Relaxed structures: MgCl2 on WSTe

In the stack, the two sheets are strained by up to about 3% to share a cell.

The stack (Cl32Mg16S19Te19W19), relaxed in r2SCAN+rVV10:
105
Lattice="14.5414 0 0 -7.2707 12.5933 0 0 0 23.718" pbc="T T F"
S 3.829 0.442 6.996
S 9.565 1.104 6.991
S 0.764 1.767 6.994
S 6.505 2.43 6.995
S 12.244 3.094 6.996
S 3.445 3.756 6.992
S 9.185 4.419 6.995
S 0.382 5.082 6.993
S 6.122 5.744 6.995
S -2.679 6.407 6.995
S 3.061 7.07 6.994
S 8.801 7.731 6.992
S 0 8.395 6.996
S 5.739 9.056 6.996
S -3.061 9.721 6.993
S 2.679 10.383 6.993
S -6.123 11.048 6.994
S -0.383 11.709 6.994
S 5.358 12.371 6.994
W -0.001 0 8.475
W 5.741 0.664 8.477
W 11.482 1.325 8.473
W 2.677 1.987 8.475
W 8.418 2.653 8.473
W -0.384 3.314 8.474
W 5.358 3.977 8.475
W 11.097 4.64 8.477
W 2.298 5.303 8.471
W 8.035 5.963 8.475
W -0.767 6.63 8.475
W 4.975 7.289 8.476
W -3.827 7.95 8.473
W 1.913 8.615 8.476
W 7.653 9.28 8.472
W -1.147 9.942 8.476
W 4.591 10.604 8.476
W -4.207 11.268 8.474
W 1.528 11.929 8.472
Te 3.828 0.441 10.38
Te 9.568 1.103 10.365
Te 0.762 1.769 10.378
Te 6.507 2.433 10.378
Te 12.246 3.092 10.379
Te 3.44 3.752 10.371
Te 9.186 4.419 10.379
Te 0.383 5.086 10.37
Te 6.122 5.743 10.38
Te -2.681 6.406 10.38
Te 3.066 7.067 10.375
Te 8.797 7.734 10.369
Te 0.002 8.396 10.38
Te 5.74 9.061 10.379
Te -3.061 9.716 10.373
Te 2.675 10.383 10.376
Te -6.118 11.048 10.372
Te -0.385 11.713 10.377
Te 5.356 12.369 10.378
Cl 2.13 1.22 13.974
Cl 5.762 1.216 13.974
Cl 9.396 1.221 13.99
Cl 13.034 1.223 13.974
Cl 0.309 4.362 13.984
Cl 3.949 4.373 13.983
Cl 7.579 4.368 13.973
Cl 11.215 4.371 13.971
Cl -1.507 7.517 13.974
Cl 2.122 7.519 13.979
Cl 5.762 7.515 13.974
Cl 9.404 7.515 13.985
Cl -3.328 10.671 13.979
Cl 0.313 10.661 13.976
Cl 3.95 10.666 13.975
Cl 7.575 10.661 13.981
Mg 0.31 0.172 15.347
Mg 3.946 0.172 15.346
Mg 7.58 0.171 15.347
Mg 11.218 0.171 15.347
Mg -1.508 3.319 15.346
Mg 2.128 3.319 15.347
Mg 5.764 3.32 15.346
Mg 9.399 3.321 15.347
Mg -3.324 6.467 15.346
Mg 0.31 6.469 15.347
Mg 3.946 6.468 15.346
Mg 7.581 6.467 15.347
Mg -5.142 9.617 15.348
Mg -1.507 9.616 15.347
Mg 2.128 9.616 15.346
Mg 5.763 9.616 15.346
Cl 0.31 2.267 16.711
Cl 3.946 2.268 16.71
Cl 7.58 2.269 16.711
Cl 11.217 2.269 16.71
Cl -1.508 5.417 16.71
Cl 2.128 5.417 16.71
Cl 5.764 5.417 16.711
Cl 9.398 5.416 16.711
Cl -3.324 8.565 16.71
Cl 0.31 8.565 16.711
Cl 3.946 8.565 16.71
Cl 7.581 8.564 16.71
Cl -5.143 11.713 16.71
Cl -1.507 11.713 16.71
Cl 2.128 11.712 16.71
Cl 5.763 11.714 16.711
